Relaxed structures: Rb2NaLuF6

In Rb2NaLuF6, every Rb atom was replaced by K or Cs. Each began in the structure of Rb2NaLuF6, and the atoms and the lattice relaxed within its symmetry.

Rb2NaLuF6 (I4/m), relaxed in PBEsol:
{"group": "I4/m", "cell": {"a": 6.181, "c": 8.832}, "sites": [["F", "4e", 0, 0, 0.2596], ["F", "8h", 0.2074, 0.7264, 0.5], ["Lu", "2b", 0, 0, 0.5], ["Na", "2a", 0, 0, 0], ["Rb", "4d", 0, 0.5, 0.25]]}

Rb2NaLuF6 (I4/m), relaxed in r2SCAN+SOC:
{"group": "I4/m", "cell": {"a": 6.187, "c": 8.766}, "sites": [["F", "4e", 0, 0, 0.2579], ["F", "8h", 0.2294, 0.7451, 0.5], ["Lu", "2b", 0, 0, 0.5], ["Na", "2a", 0, 0, 0], ["Rb", "4d", 0, 0.5, 0.25]]}

K2NaLuF6 (I4/m), relaxed in PBEsol:
{"group": "I4/m", "cell": {"a": 6.048, "c": 8.773}, "sites": [["F", "4e", 0, 0, 0.2583], ["F", "8h", 0.1773, 0.6974, 0.5], ["K", "4d", 0, 0.5, 0.25], ["Lu", "2b", 0, 0, 0.5], ["Na", "2a", 0, 0, 0]]}

K2NaLuF6 (I4/m), relaxed in r2SCAN+SOC:
{"group": "I4/m", "cell": {"a": 6.024, "c": 8.763}, "sites": [["F", "4e", 0, 0, 0.2576], ["F", "8h", 0.1818, 0.6984, 0.5], ["K", "4d", 0, 0.5, 0.25], ["Lu", "2b", 0, 0, 0.5], ["Na", "2a", 0, 0, 0]]}

Cs2NaLuF6 (Fm-3m), relaxed in r2SCAN:
{"group": "Fm-3m", "cell": {"a": 8.968}, "sites": [["Cs", "8c", 0.25, 0.25, 0.25], ["F", "24e", 0, 0, 0.2616], ["Lu", "4b", 0, 0, 0.5], ["Na", "4a", 0, 0, 0]]}

Cs2NaLuF6 (Fm-3m), relaxed in PBEsol:
{"group": "Fm-3m", "cell": {"a": 8.951}, "sites": [["Cs", "8c", 0.25, 0.25, 0.25], ["F", "24e", 0, 0, 0.2619], ["Lu", "4b", 0, 0, 0.5], ["Na", "4a", 0, 0, 0]]}

Cs2NaLuF6 (Fm-3m), relaxed in r2SCAN+SOC:
{"group": "Fm-3m", "cell": {"a": 8.968}, "sites": [["Cs", "8c", 0.25, 0.25, 0.25], ["F", "24e", 0, 0, 0.2617], ["Lu", "4b", 0, 0, 0.5], ["Na", "4a", 0, 0, 0]]}

K2NaLuF6 (I4/m), held on the lattice of Rb2NaLuF6, relaxed in r2SCAN:
{"group": "I4/m", "cell": {"a": 6.188, "c": 8.769}, "sites": [["F", "4e", 0, 0, 0.2575], ["F", "8h", 0.182, 0.7063, 0.5], ["K", "4d", 0, 0.5, 0.25], ["Lu", "2b", 0, 0, 0.5], ["Na", "2a", 0, 0, 0]]}

K2NaLuF6 (I4/m), held on the lattice of Rb2NaLuF6, relaxed in PBEsol:
{"group": "I4/m", "cell": {"a": 6.181, "c": 8.832}, "sites": [["F", "4e", 0, 0, 0.2592], ["F", "8h", 0.1764, 0.7033, 0.5], ["K", "4d", 0, 0.5, 0.25], ["Lu", "2b", 0, 0, 0.5], ["Na", "2a", 0, 0, 0]]}

K2NaLuF6 (I4/m), held on the lattice of Rb2NaLuF6, relaxed in r2SCAN+SOC:
{"group": "I4/m", "cell": {"a": 6.187, "c": 8.764}, "sites": [["F", "4e", 0, 0, 0.2575], ["F", "8h", 0.1821, 0.7065, 0.5], ["K", "4d", 0, 0.5, 0.25], ["Lu", "2b", 0, 0, 0.5], ["Na", "2a", 0, 0, 0]]}
